Relaxed surfaces of BaNi2Zn9 (I41/amd)

Miller indices refer to the conventional cell with roughly a = 10.6 Å, c = 7.0 Å. A slab's termination, or an adsorbate's site, needn't be the most stable one. Unless it was free, the lattice is the bulk crystal's, which may come from another functional.

A (110) slab with Ba4Zn10 beyond the crystal's formula (10 Ba, 12 Ni and 64 Zn atoms), relaxed in r2SCAN:
86
Lattice="6.8655 0 0 0 14.8614 0 0 0 34.3767" pbc="T T F"
Ba 0.848 13.021 8.189
Zn 3.06 12.546 10.487
Zn 5.525 13.498 10.502
Zn 0.366 11.532 11.041
Zn 1.346 14.485 11.056
Ba 2.749 9.141 11.421
Ba 5.832 2.018 11.456
Zn 2.359 1.897 12.026
Zn 6.223 9.252 11.99
Zn 4.803 11.691 12.216
Zn 3.767 14.342 12.224
Zn 1.376 4.376 12.34
Zn 0.352 6.759 12.328
Zn 5.435 5.042 12.921
Zn 3.135 6.118 12.906
Zn 2.066 12.405 12.893
Zn 6.52 13.609 12.907
Ni 5.148 7.45 13.432
Ni 3.431 3.717 13.483
Ni 0.014 11.179 13.495
Ni 1.702 14.828 13.526
Zn 3.812 1.254 14.111
Zn 4.768 9.903 14.081
Zn 1.265 2.491 14.195
Zn 0.444 8.656 14.164
Zn 6.474 0.594 14.707
Zn 5.501 3.135 14.724
Zn 3.087 8.013 14.697
Zn 2.104 10.555 14.679
Ba 4.291 12.999 15.328
Ba 0.853 5.581 15.39
Zn 4.275 5.563 15.425
Zn 0.863 13.01 15.359
Zn 2.062 0.593 15.943
Zn 3.078 3.131 15.938
Zn 5.486 8.015 15.895
Zn 6.532 10.553 15.91
Zn 4.788 1.25 16.597
Zn 0.325 2.455 16.636
Zn 1.388 8.688 16.599
Zn 3.798 9.899 16.561
Ni 0 0 17.188
Ni 5.134 3.714 17.208
Ni 3.433 7.431 17.188
Ni 1.731 11.147 17.168
Zn 6.54 12.407 17.741
Zn 3.068 4.962 17.815
Zn 5.477 6.173 17.778
Zn 2.077 13.612 17.779
Zn 3.788 11.73 18.439
Zn 4.804 14.269 18.434
Zn 0.333 4.309 18.467
Zn 1.379 6.846 18.481
Ba 2.574 1.862 19.048
Zn 6.002 1.851 19.018
Zn 2.591 9.298 18.952
Ba 6.012 9.281 18.986
Zn 4.761 4.307 19.697
Zn 3.779 6.849 19.68
Zn 1.365 11.726 19.652
Zn 0.392 14.267 19.67
Zn 6.422 6.206 20.213
Zn 5.601 12.37 20.182
Zn 2.098 4.959 20.296
Zn 3.053 13.608 20.265
Ni 5.163 0.033 20.851
Ni 6.852 3.683 20.882
Ni 1.717 7.411 20.945
Ni 3.434 11.144 20.893
Zn 0.345 1.253 21.47
Zn 4.8 2.456 21.484
Zn 3.73 8.743 21.47
Zn 1.43 9.82 21.456
Zn 6.514 8.102 22.048
Zn 5.49 10.486 22.037
Zn 3.098 0.519 22.153
Zn 2.062 3.171 22.161
Zn 0.643 5.61 22.387
Zn 4.507 12.964 22.351
Ba 1.033 12.843 22.92
Ba 4.117 5.72 22.956
Zn 5.52 0.376 23.32
Zn 6.5 3.329 23.335
Zn 1.34 1.363 23.875
Zn 3.806 2.315 23.889
Ba 6.017 1.841 26.188

A (110) slab with Ba4Zn28 beyond the crystal's formula (10 Ba, 12 Ni and 82 Zn atoms), relaxed in r2SCAN:
104
Lattice="6.8655 0 0 0 14.8614 0 0 0 31.8639" pbc="T T F"
Zn 3.166 0.714 8.065
Zn 1.983 3.001 8.065
Ba 4.437 5.593 8.252
Ba 0.712 12.984 8.252
Zn 1.042 5.268 8.805
Zn 4.107 13.309 8.805
Zn 5.548 0.654 9.205
Zn 6.467 3.061 9.205
Zn 2.255 8.036 9.151
Zn 2.894 10.541 9.151
Zn 4.787 8.764 9.623
Zn 0.362 9.813 9.623
Zn 1.241 1.182 9.76
Zn 3.908 2.534 9.76
Zn 0.003 7.371 10.123
Zn 5.146 11.206 10.123
Ni 3.345 0.133 10.506
Ni 1.804 3.583 10.506
Zn 6.5 4.92 11.001
Zn 2.186 6.133 10.955
Zn 2.963 12.444 10.955
Zn 5.515 13.657 11.001
Zn 3.886 4.333 11.58
Zn 4.779 6.896 11.555
Zn 0.37 11.681 11.555
Zn 1.263 14.244 11.58
Zn 2.575 1.858 12.28
Ba 6.007 1.858 12.3
Ba 2.575 9.288 12.278
Zn 6.007 9.288 12.367
Zn 1.377 4.327 12.84
Zn 0.378 6.813 12.817
Zn 4.771 11.764 12.817
Zn 3.773 14.25 12.84
Zn 5.507 4.995 13.483
Zn 3.117 6.174 13.487
Zn 2.032 12.403 13.487
Zn 6.508 13.582 13.483
Ni 1.715 0.003 14.029
Ni 3.434 3.713 14.029
Ni 5.172 7.45 14.03
Ni 6.842 11.127 14.03
Zn 3.772 1.248 14.695
Zn 1.377 2.467 14.695
Zn 0.362 8.672 14.695
Zn 4.788 9.905 14.695
Zn 6.528 0.569 15.347
Zn 5.486 3.146 15.347
Zn 3.111 8.003 15.348
Zn 2.038 10.574 15.348
Ba 0.877 5.573 15.932
Zn 4.339 5.573 15.932
Zn 0.81 13.004 15.932
Ba 4.272 13.004 15.932
Zn 2.038 0.572 16.516
Zn 3.111 3.143 16.516
Zn 5.486 8 16.517
Zn 6.528 10.577 16.517
Zn 4.788 1.241 17.169
Zn 0.362 2.475 17.169
Zn 1.377 8.679 17.169
Zn 3.772 9.898 17.169
Ni 6.842 0.019 17.834
Ni 5.172 3.696 17.834
Ni 3.434 7.433 17.834
Ni 1.715 11.143 17.834
Zn 3.117 4.972 18.377
Zn 5.507 6.151 18.38
Zn 6.508 12.425 18.38
Zn 2.032 13.604 18.377
Zn 0.378 4.333 19.047
Zn 1.377 6.819 19.024
Zn 3.773 11.758 19.024
Zn 4.771 14.243 19.047
Zn 6.007 1.858 19.497
Ba 2.575 1.858 19.586
Zn 2.575 9.288 19.584
Ba 6.007 9.288 19.564
Zn 4.779 4.25 20.309
Zn 3.886 6.813 20.284
Zn 1.263 11.763 20.284
Zn 0.37 14.327 20.309
Zn 2.186 5.014 20.909
Zn 6.5 6.226 20.863
Zn 5.515 12.35 20.863
Zn 2.963 13.563 20.909
Ni 1.804 7.563 21.358
Ni 3.345 11.013 21.358
Zn 0.003 3.775 21.741
Zn 5.146 14.802 21.741
Zn 3.908 8.612 22.104
Zn 1.241 9.964 22.104
Zn 0.362 1.333 22.241
Zn 4.787 2.382 22.241
Zn 2.894 0.605 22.713
Zn 2.255 3.11 22.713
Zn 6.467 8.085 22.659
Zn 5.548 10.492 22.659
Zn 1.042 5.878 23.059
Zn 4.107 12.699 23.059
Ba 4.437 5.553 23.612
Ba 0.712 13.024 23.612
Zn 1.983 8.145 23.799
Zn 3.166 10.432 23.799

A (110) slab with Ba5Zn29 beyond the crystal's formula (10 Ba, 10 Ni and 74 Zn atoms), relaxed in r2SCAN:
94
Lattice="6.8655 0 0 0 14.8614 0 0 0 30.6614" pbc="T T F"
Ba 4.292 5.598 7.846
Ba 0.968 12.929 7.882
Zn 0.913 5.192 8.317
Zn 5.723 0.667 8.587
Zn 6.498 3.049 8.606
Zn 1.426 1.303 9.028
Zn 3.805 2.428 9.047
Zn 0.229 9.873 9.244
Zn 4.94 8.701 9.277
Zn 0.241 7.378 9.434
Zn 3.465 14.789 9.503
Zn 4.952 11.171 9.561
Ni 1.796 3.567 9.84
Zn 5.54 13.59 10.257
Zn 2.188 6.093 10.393
Zn 2.985 12.405 10.44
Zn 6.451 4.897 10.473
Zn 3.842 4.238 11.001
Zn 4.782 6.843 10.977
Zn 0.382 11.743 10.981
Zn 1.335 14.326 10.975
Ba 2.561 9.276 11.513
Ba 5.998 1.853 11.683
Zn 2.516 1.891 11.752
Zn 5.982 9.3 11.854
Zn 1.361 4.306 12.229
Zn 0.361 6.831 12.208
Zn 4.785 11.757 12.229
Zn 3.807 14.267 12.224
Zn 5.483 4.992 12.9
Zn 3.082 6.18 12.899
Zn 2.043 12.414 12.91
Zn 6.494 13.608 12.855
Ni 1.702 0.01 13.408
Ni 5.141 7.448 13.431
Ni 3.424 3.723 13.468
Ni 6.853 11.161 13.453
Zn 3.769 1.251 14.076
Zn 1.347 2.473 14.113
Zn 0.371 8.687 14.073
Zn 4.76 9.908 14.1
Zn 6.528 0.572 14.744
Zn 3.075 8.024 14.713
Zn 2.052 10.575 14.742
Zn 5.476 3.134 14.761
Ba 0.848 5.573 15.331
Zn 4.289 5.573 15.331
Zn 0.867 13.004 15.331
Ba 4.295 13.004 15.331
Zn 2.052 0.571 15.92
Zn 3.075 3.122 15.948
Zn 5.476 8.012 15.9
Zn 6.528 10.574 15.918
Zn 1.347 8.673 16.548
Zn 4.76 1.238 16.561
Zn 0.371 2.459 16.588
Zn 3.769 9.895 16.586
Ni 5.141 3.698 17.231
Ni 3.424 7.423 17.193
Ni 6.853 14.846 17.209
Ni 1.702 11.136 17.254
Zn 3.082 4.966 17.762
Zn 5.483 6.154 17.762
Zn 6.494 12.4 17.807
Zn 2.043 13.594 17.752
Zn 1.361 6.84 18.432
Zn 3.807 11.741 18.438
Zn 4.785 14.251 18.432
Zn 0.361 4.315 18.453
Zn 5.982 1.846 18.807
Zn 2.516 9.255 18.909
Ba 5.998 9.293 18.979
Ba 2.561 1.87 19.149
Zn 4.782 4.303 19.685
Zn 3.842 6.908 19.66
Zn 1.335 11.681 19.687
Zn 0.382 14.264 19.681
Zn 6.451 6.249 20.188
Zn 2.985 13.602 20.222
Zn 2.188 5.053 20.268
Zn 5.54 12.418 20.404
Ni 1.796 7.579 20.821
Zn 4.952 14.837 21.101
Zn 0.241 3.768 21.228
Zn 3.465 11.218 21.158
Zn 0.229 1.273 21.418
Zn 4.94 2.445 21.385
Zn 3.805 8.718 21.615
Zn 1.426 9.843 21.634
Zn 6.498 8.097 22.055
Zn 5.723 10.479 22.074
Zn 0.913 5.954 22.344
Ba 4.292 5.548 22.815
Ba 0.968 13.079 22.78

A (110) slab with Ba5Zn31 beyond the crystal's formula (12 Ba, 14 Ni and 94 Zn atoms), relaxed in r2SCAN:
120
Lattice="8.1853 0 0 -2.4268 12.4651 0 0 0 35.5792" pbc="T T F"
Ba -0.356 12.407 8.397
Ba 4.826 6.351 8.461
Zn -1.535 9.206 8.923
Zn 0.572 2.84 9.195
Zn 6.302 3.307 9.18
Zn 1.054 9.383 9.269
Zn 7.106 0.81 9.576
Zn -0.266 5.355 9.583
Zn 2.67 11.473 9.635
Zn 1.718 6.962 9.849
Zn 2.162 4.547 10.131
Zn 5.041 10.837 10.137
Zn 4.799 1.536 10.195
Ni -0.455 7.691 10.406
Zn 2.395 2.171 10.914
Zn 4.553 3.991 10.895
Zn 5.317 8.431 11.022
Zn -0.667 10.25 11.096
Zn 0.657 0.123 11.547
Zn 6.282 6.097 11.574
Zn 3.549 6.323 11.571
Zn 1.003 12.34 11.589
Ba 2.32 9.339 12.215
Ba -0.605 3.115 12.284
Zn 6.134 0.002 12.373
Zn 0.792 6.284 12.38
Zn 4.399 2.151 12.821
Zn 2.573 4.076 12.807
Zn -0.876 8.357 12.825
Zn 5.437 10.33 12.835
Zn 2.003 1.355 13.464
Zn 4.951 4.869 13.453
Zn 4.89 7.556 13.495
Zn -0.347 11.148 13.51
Ni 4.09 0.014 14.042
Ni 8.163 0.017 14.013
Ni 2.871 6.215 14.031
Ni 6.962 6.219 14.046
Zn 6.085 1.372 14.696
Zn 0.88 4.872 14.682
Zn 0.786 7.591 14.7
Zn 3.754 11.105 14.685
Zn 0.339 2.111 15.333
Zn 6.635 4.114 15.328
Zn 3.199 8.334 15.324
Zn 1.345 10.358 15.333
Zn 2.044 0.005 15.939
Zn 4.922 6.231 15.936
Ba -1.819 9.347 15.938
Ba 3.485 3.119 15.958
Zn 4.765 0.059 16.514
Zn 2.207 6.17 16.514
Zn -0.549 6.298 16.517
Zn 5.093 12.403 16.503
Zn 6.525 2.278 17.2
Zn 0.441 3.957 17.192
Zn 1.219 8.512 17.191
Zn 3.331 10.18 17.19
Ni 0.72 1.558 17.79
Ni 6.244 4.679 17.778
Ni 3.599 7.791 17.79
Ni 0.954 10.902 17.801
Zn 3.1 0.838 18.379
Zn 3.867 5.402 18.389
Zn 5.979 7.069 18.388
Zn -1.428 11.625 18.387
Zn 4.86 3.057 19.065
Zn 2.105 3.178 19.076
Zn -0.438 9.284 19.062
Zn 4.991 9.412 19.065
Zn -0.604 3.111 19.64
Ba 0.832 6.235 19.641
Zn 2.276 9.35 19.644
Ba 3.713 12.463 19.622
Zn 1.101 1.005 20.247
Zn 5.853 5.224 20.246
Zn 3.999 7.248 20.255
Zn 0.563 11.468 20.251
Zn 3.54 1.744 20.884
Zn 3.444 4.476 20.894
Zn 6.412 7.99 20.88
Zn -1.867 10.71 20.897
Ni 5.535 3.103 21.537
Ni 0.236 9.363 21.533
Ni 4.327 9.366 21.549
Ni 1.462 3.099 21.566
Zn 7.622 1.761 22.115
Zn -0.641 4.434 22.07
Zn 2.308 8.026 22.084
Zn 2.247 10.712 22.126
Zn 1.761 5.251 22.745
Zn 5.226 0.965 22.758
Zn -0.111 7.224 22.754
Zn 4.625 11.505 22.773
Zn 3.491 3.115 23.206
Zn -1.779 9.297 23.199
Ba 2.045 0.001 23.295
Ba 4.878 6.243 23.365
Zn 0.783 2.994 24.032
Zn 6.195 3.242 23.99
Zn 3.649 9.259 24.008
Zn 0.916 9.484 24.005
Zn -0.32 5.331 24.483
Zn 1.881 7.15 24.557
Zn 7.23 0.945 24.665
Zn 2.645 11.59 24.684
Ni -0.532 7.89 25.173
Zn 4.826 1.58 25.385
Zn 2.157 4.744 25.442
Zn 5.036 11.034 25.448
Zn 5.48 8.619 25.73
Zn 4.528 4.109 25.944
Zn 2.519 2.306 26.004
Zn -0.721 10.226 25.996
Zn 6.144 6.199 26.31
Zn 0.868 0.276 26.385
Zn 0.896 12.274 26.4
Zn 0.548 6.376 26.656
Ba 2.372 9.231 27.118
Ba 7.554 3.175 27.182

A (110) slab with Ba4Zn8 beyond the crystal's formula (10 Ba, 12 Ni and 62 Zn atoms), relaxed in r2SCAN:
84
Lattice="6.8655 0 0 0 14.8614 0 0 0 34.3767" pbc="T T F"
Ba 5.741 13.219 9.307
Zn 2.518 12.509 10.468
Zn 1.45 14.746 10.974
Zn 0.407 11.275 11.222
Ba 2.771 9.08 11.42
Ba 5.837 2.129 11.491
Zn 2.429 1.976 12.019
Zn 6.148 9.191 11.999
Zn 4.744 11.746 12.134
Zn 3.797 14.272 12.09
Zn 1.385 4.41 12.349
Zn 0.342 6.771 12.341
Zn 6.462 13.718 12.621
Zn 3.137 6.125 12.934
Zn 5.442 5.062 12.957
Zn 2 12.451 12.978
Ni 3.44 3.729 13.511
Ni 5.132 7.455 13.467
Ni 1.701 14.841 13.489
Ni 6.812 11.243 13.569
Zn 3.816 1.228 14.083
Zn 4.745 9.928 14.084
Zn 1.268 2.492 14.178
Zn 0.429 8.685 14.156
Zn 6.478 0.573 14.666
Zn 5.503 3.122 14.73
Zn 3.066 8.036 14.706
Zn 2.083 10.578 14.707
Ba 4.309 13.016 15.298
Zn 0.839 13.065 15.345
Ba 0.853 5.581 15.391
Zn 4.271 5.574 15.434
Zn 2.064 0.587 15.928
Zn 3.077 3.118 15.945
Zn 5.484 8.017 15.907
Zn 6.513 10.564 15.937
Zn 4.793 1.247 16.593
Zn 0.331 2.435 16.634
Zn 1.375 8.695 16.599
Zn 3.784 9.901 16.569
Ni 0 0 17.188
Ni 5.145 3.711 17.19
Ni 3.433 7.431 17.188
Ni 1.721 11.15 17.187
Zn 6.534 12.427 17.743
Zn 3.082 4.96 17.808
Zn 5.491 6.167 17.778
Zn 2.072 13.614 17.783
Zn 0.353 4.298 18.44
Zn 3.788 11.743 18.431
Zn 4.802 14.274 18.449
Zn 1.382 6.844 18.469
Zn 2.594 9.287 18.943
Zn 6.026 1.796 19.032
Ba 6.012 9.281 18.986
Ba 2.556 1.846 19.078
Zn 1.363 11.74 19.646
Zn 4.783 4.284 19.67
Zn 3.799 6.825 19.671
Zn 0.388 14.288 19.711
Zn 6.436 6.176 20.221
Zn 5.598 12.37 20.199
Zn 2.12 4.933 20.293
Zn 3.049 13.633 20.294
Ni 0.054 3.618 20.808
Ni 5.164 0.02 20.887
Ni 1.733 7.407 20.91
Ni 3.426 11.133 20.866
Zn 4.866 2.41 21.399
Zn 3.729 8.736 21.443
Zn 1.424 9.799 21.42
Zn 0.403 1.143 21.755
Zn 6.523 8.09 22.035
Zn 5.48 10.451 22.028
Zn 2.121 3.115 22.243
Zn 3.068 0.589 22.286
Zn 0.717 5.67 22.378
Zn 4.436 12.885 22.358
Ba 1.029 12.733 22.886
Ba 4.095 5.781 22.957
Zn 6.459 3.586 23.155
Zn 5.415 0.115 23.403
Zn 4.347 2.352 23.909
Ba 1.124 1.642 25.07

A (110) slab with Ba4Zn26 beyond the crystal's formula (8 Ba, 8 Ni and 62 Zn atoms), relaxed in r2SCAN:
78
Lattice="8.1853 0 0 2.4268 12.4651 0 0 0 28.1485" pbc="T T F"
Zn 5.369 4.614 8.049
Zn 2.615 4.751 8.048
Ba 1.338 1.484 8.342
Ba 6.615 7.876 8.327
Zn 8.061 4.685 8.771
Zn 4.541 0.771 9.224
Zn 6.418 2.492 9.167
Zn 1.543 6.86 9.164
Zn 3.406 8.578 9.223
Zn 9.272 9.554 9.642
Zn 9.29 12.257 9.631
Zn 3.94 3.267 9.743
Zn 4.025 6.093 9.752
Zn 3.151 10.908 10.196
Zn 7.225 10.905 10.197
Ni 1.978 4.669 10.401
Ni 5.983 4.686 10.412
Zn 5.154 9.511 10.908
Zn 5.224 12.305 10.915
Zn 8.061 3.308 10.987
Zn 8.088 6.046 10.987
Zn 0.338 0.58 11.582
Zn 2.273 2.514 11.589
Zn 5.698 6.837 11.585
Zn 7.604 8.778 11.582
Zn 3.992 4.665 12.206
Ba 5.433 1.583 12.252
Ba 2.52 7.766 12.271
Zn 9.278 10.92 12.397
Zn 6.712 4.618 12.832
Zn 1.264 4.726 12.818
Zn 3.852 10.827 12.829
Zn 6.52 10.989 12.841
Zn 2.395 0.691 13.437
Zn 8.459 2.397 13.456
Zn 7.672 6.975 13.48
Zn 5.569 8.641 13.458
Ni 0 0 14.074
Ni 2.656 3.099 14.075
Ni 5.306 6.233 14.074
Ni 7.956 9.366 14.074
Zn 5.043 3.824 14.691
Zn 2.94 5.49 14.668
Zn 2.154 10.068 14.693
Zn 8.217 11.774 14.711
Zn 4.092 1.476 15.308
Zn 6.76 1.639 15.319
Zn 9.348 7.739 15.33
Zn 3.9 7.848 15.316
Zn 1.334 1.545 15.752
Ba 8.092 4.699 15.877
Zn 6.62 7.8 15.942
Ba 5.179 10.882 15.897
Zn 3.008 3.687 16.566
Zn 4.914 5.628 16.563
Zn 8.339 9.951 16.559
Zn 10.274 11.885 16.567
Zn 5.388 0.16 17.234
Zn 5.458 2.954 17.24
Zn 2.524 6.419 17.161
Zn 2.551 9.157 17.161
Ni 4.629 7.779 17.737
Ni 8.634 7.796 17.747
Zn 3.388 1.561 17.952
Zn 7.461 1.558 17.953
Zn 6.587 6.372 18.396
Zn 6.672 9.198 18.405
Zn 1.322 0.208 18.518
Zn 1.341 2.911 18.506
Zn 7.206 3.887 18.925
Zn 6.071 11.694 18.925
Zn 9.069 5.605 18.985
Zn 4.194 9.973 18.981
Zn 2.551 7.78 19.378
Ba 3.997 4.59 19.821
Ba 9.274 10.982 19.807
Zn 7.997 7.714 20.1
Zn 5.243 7.851 20.099

A (110) slab with Ba5Zn25 beyond the crystal's formula (12 Ba, 14 Ni and 88 Zn atoms), relaxed in r2SCAN:
114
Lattice="8.1853 0 0 -2.4268 12.4651 0 0 0 34.3767" pbc="T T F"
Ba 3.552 3.059 7.898
Ba 6.196 9.455 7.958
Zn 4.902 6.205 8.304
Zn 2.199 6.104 8.483
Zn -0.564 6.356 8.514
Zn 0.479 4.11 9.036
Zn 6.737 2.508 9.19
Zn 1.066 8.356 9.185
Zn 0.744 1.503 9.534
Zn 3.487 8.026 9.724
Ni 6.263 4.741 9.766
Zn 3.826 5.301 10.436
Zn -1.299 11.626 10.392
Zn 3.08 0.903 10.455
Zn 6.018 7.144 10.452
Zn 4.875 2.971 10.952
Zn 2.081 3.266 11.004
Zn -0.383 9.321 10.989
Zn 5.046 9.463 11.055
Ba 3.708 12.39 11.371
Ba 0.812 6.231 11.687
Zn 7.558 3.148 11.766
Zn 2.26 9.276 11.815
Zn 5.86 5.223 12.202
Zn 1.058 1.002 12.267
Zn 4.002 7.164 12.291
Zn 0.576 11.517 12.251
Zn 3.534 1.764 12.881
Zn 3.455 4.442 12.916
Zn 6.41 8.041 12.916
Zn -1.841 10.728 12.895
Ni 5.534 3.1 13.424
Ni 4.311 9.345 13.441
Ni 0.242 9.388 13.449
Ni 1.448 3.111 13.451
Zn 7.595 1.739 14.059
Zn -0.644 4.463 14.101
Zn 2.317 7.985 14.131
Zn 2.246 10.739 14.065
Zn 5.21 0.96 14.677
Zn 1.77 5.24 14.744
Zn -0.111 7.266 14.746
Zn 4.653 11.475 14.693
Zn 3.484 3.107 15.334
Ba 4.94 6.219 15.349
Zn -1.822 9.372 15.349
Ba 2.04 0.018 15.369
Zn 0.753 3.061 15.911
Zn 6.193 3.147 15.899
Zn 3.659 9.288 15.911
Zn 0.905 9.433 15.919
Zn 7.176 0.831 16.59
Zn -0.212 5.413 16.602
Zn 1.897 7.075 16.601
Zn 2.657 11.615 16.584
Ni 4.796 1.544 17.163
Ni 2.159 4.674 17.188
Ni -0.477 7.805 17.214
Ni 5.039 10.907 17.188
Zn 2.421 2.274 17.776
Zn 4.531 3.936 17.775
Zn 5.328 8.518 17.787
Zn -0.765 10.199 17.793
Zn 0.66 0.061 18.466
Zn 6.311 6.202 18.478
Zn 3.566 6.287 18.465
Zn 0.987 12.381 18.458
Ba 7.564 3.13 19.028
Zn 0.835 6.242 19.043
Ba 2.279 9.33 19.008
Zn 3.714 12.442 19.027
Zn 4.43 2.083 19.63
Zn 2.549 4.108 19.633
Zn -0.891 8.389 19.699
Zn 5.425 10.339 19.684
Zn 2.001 1.364 20.246
Zn 4.963 4.886 20.276
Zn 4.91 7.61 20.318
Zn -0.354 11.075 20.311
Ni 0.008 0.004 20.936
Ni 2.87 6.238 20.926
Ni 1.65 12.426 20.928
Ni -1.215 6.249 20.953
Zn 6.094 1.307 21.461
Zn 0.864 4.907 21.461
Zn 0.785 7.585 21.496
Zn 3.733 11.086 21.482
Zn 0.317 2.185 22.086
Zn 3.261 8.347 22.11
Zn 1.316 10.297 22.126
Zn 6.644 4.126 22.175
Zn 2.059 0.073 22.562
Zn 4.947 6.201 22.611
Ba 3.507 3.118 22.69
Ba -1.816 9.424 23.006
Zn 5.031 12.351 23.322
Zn 4.702 0.028 23.388
Zn 2.238 6.083 23.373
Zn -0.556 6.378 23.425
Zn 6.486 2.205 23.925
Zn 0.493 4.048 23.941
Zn 1.239 8.446 23.921
Zn 3.191 10.187 23.985
Ni 6.241 4.607 24.611
Zn 0.832 1.323 24.653
Zn 3.574 7.845 24.843
Zn 3.253 0.992 25.192
Zn 5.767 6.841 25.187
Zn 3.84 5.239 25.341
Zn 4.883 2.993 25.863
Zn 2.119 3.244 25.894
Zn -0.583 3.143 26.073
Ba 3.881 12.359 26.419
Ba 0.767 6.29 26.479

A (110) slab with Ba4Zn32 beyond the crystal's formula (10 Ba, 12 Ni and 86 Zn atoms), relaxed in r2SCAN:
108
Lattice="6.8655 0 0 0 14.8614 0 0 0 33.1912" pbc="T T F"
Zn 0.374 1.404 8.067
Zn 4.775 2.311 8.067
Zn 2.936 0.575 8.572
Zn 2.213 3.141 8.572
Ba 4.527 5.697 8.876
Ba 0.622 12.88 8.876
Zn 1.228 5.399 9.469
Zn 3.921 13.178 9.469
Zn 5.453 0.504 9.739
Zn 6.562 3.211 9.739
Zn 2.232 8.037 9.787
Zn 2.917 10.54 9.787
Zn 4.78 8.76 10.336
Zn 0.37 9.817 10.336
Zn 1.286 1.226 10.492
Zn 3.863 2.49 10.492
Zn 0.014 7.395 10.849
Zn 5.135 11.181 10.849
Ni 3.365 0.109 11.085
Ni 1.784 3.606 11.085
Zn 6.504 4.932 11.632
Zn 5.51 13.645 11.632
Zn 2.218 6.16 11.676
Zn 2.931 12.416 11.676
Zn 3.882 4.33 12.239
Zn 4.796 6.884 12.244
Zn 0.353 11.693 12.244
Zn 1.267 14.247 12.239
Zn 2.575 1.858 12.941
Ba 6.007 1.858 12.888
Ba 2.575 9.288 12.941
Zn 6.007 9.288 13.059
Zn 1.397 4.297 13.461
Zn 0.39 6.803 13.499
Zn 4.759 11.774 13.499
Zn 3.752 14.279 13.461
Zn 5.52 4.984 14.134
Zn 6.495 13.593 14.134
Zn 3.123 6.166 14.171
Zn 2.026 12.41 14.171
Ni 3.451 3.722 14.706
Ni 5.18 7.448 14.711
Ni 6.835 11.129 14.711
Ni 1.699 14.855 14.706
Zn 3.769 1.252 15.329
Zn 1.38 2.463 15.329
Zn 0.369 8.674 15.376
Zn 4.78 9.903 15.376
Zn 6.523 0.576 15.996
Zn 5.492 3.14 15.996
Zn 3.107 8.004 16.018
Zn 2.042 10.573 16.018
Ba 0.874 5.573 16.596
Zn 4.319 5.573 16.596
Zn 0.83 13.004 16.596
Ba 4.275 13.004 16.596
Zn 2.042 0.573 17.173
Zn 3.107 3.142 17.173
Zn 5.492 8.007 17.195
Zn 6.523 10.57 17.195
Zn 4.78 1.243 17.816
Zn 0.369 2.472 17.816
Zn 1.38 8.683 17.863
Zn 3.769 9.894 17.863
Ni 6.835 0.017 18.48
Ni 5.18 3.698 18.48
Ni 3.451 7.424 18.485
Ni 1.699 11.153 18.485
Zn 3.123 4.98 19.02
Zn 2.026 13.597 19.02
Zn 5.52 6.162 19.057
Zn 6.495 12.415 19.057
Zn 0.39 4.343 19.692
Zn 1.397 6.849 19.73
Zn 3.752 11.728 19.73
Zn 4.759 14.233 19.692
Zn 6.007 1.858 20.132
Ba 2.575 1.858 20.25
Zn 2.575 9.288 20.25
Ba 6.007 9.288 20.303
Zn 4.796 4.262 20.947
Zn 0.353 14.314 20.947
Zn 3.882 6.816 20.952
Zn 1.267 11.761 20.952
Zn 2.218 4.986 21.516
Zn 2.931 13.591 21.516
Zn 6.504 6.214 21.559
Zn 5.51 12.362 21.559
Ni 1.784 7.54 22.107
Ni 3.365 11.037 22.107
Zn 0.014 3.751 22.343
Zn 5.135 14.826 22.343
Zn 3.863 8.656 22.699
Zn 1.286 9.92 22.699
Zn 0.37 1.329 22.855
Zn 4.78 2.386 22.855
Zn 2.917 0.606 23.404
Zn 2.232 3.109 23.404
Zn 6.562 7.935 23.452
Zn 5.453 10.642 23.452
Zn 1.228 5.747 23.722
Zn 3.921 12.83 23.722
Ba 4.527 5.449 24.315
Ba 0.622 13.127 24.315
Zn 2.213 8.006 24.619
Zn 2.936 10.571 24.619
Zn 4.775 8.835 25.124
Zn 0.374 9.742 25.124

A (101) slab (4 Ba, 8 Ni and 36 Zn atoms), relaxed in r2SCAN+rVV10 with the first 17 atoms held:
48
Lattice="8.1412 0 0 1.4295 8.0147 0 0 0 26.5531" pbc="T T F"
Ni 3.356 2.81 11.471
Ni 4.071 6.818 11.471
Ni 8.141 6.818 11.471
Zn 4.676 0.507 12.185
Zn 7.394 1.089 12.349
Zn 5.726 3.081 12.349
Zn 1.959 1.032 12.484
Zn 6.145 5.755 12.484
Zn 3.743 4.849 12.94
Zn 2.075 6.841 12.94
Ba 8.747 3.916 13.614
Zn 3.627 2.429 13.905
Zn 7.813 7.152 13.905
Ni 5.997 1.613 14.328
Zn 0.226 0.797 14.751
Zn 5.61 4.09 14.751
Ba 4.676 7.325 15.042
Ba 3.511 6.349 7.726
Zn 1.355 1.727 8.321
Zn 6.723 5.038 8.321
Ni 0.801 4.08 8.858
Ba 6.146 1.738 8.994
Zn 3.087 3.3 9.116
Zn 8.577 6.467 9.116
Zn 3.05 0.781 10.039
Zn 6.09 6.873 10.039
Zn 4.769 4.62 10.419
Zn 2.03 7.891 10.419
Zn 0.938 2.534 10.719
Zn 7.445 4.486 10.719
Zn 2.123 5.186 10.797
Zn 3.22 4.411 15.613
Zn 1.552 6.403 15.613
Zn 1.944 2.214 16.036
Zn 7.306 5.533 16.036
Zn 6.284 0.199 16.417
Zn 4.655 2.144 16.417
Zn 7.245 2.659 16.444
Ni 0.57 0.404 17.136
Ni 5.283 4.497 17.136
Ni 1.282 4.483 17.197
Zn 3.247 6.128 17.755
Zn 2.825 0.623 18.003
Zn 5.894 6.679 18.003
Zn 3.328 3.492 18.109
Zn 8.807 6.67 18.109
Zn 0.887 2.421 18.395
Zn 7.325 4.456 18.395
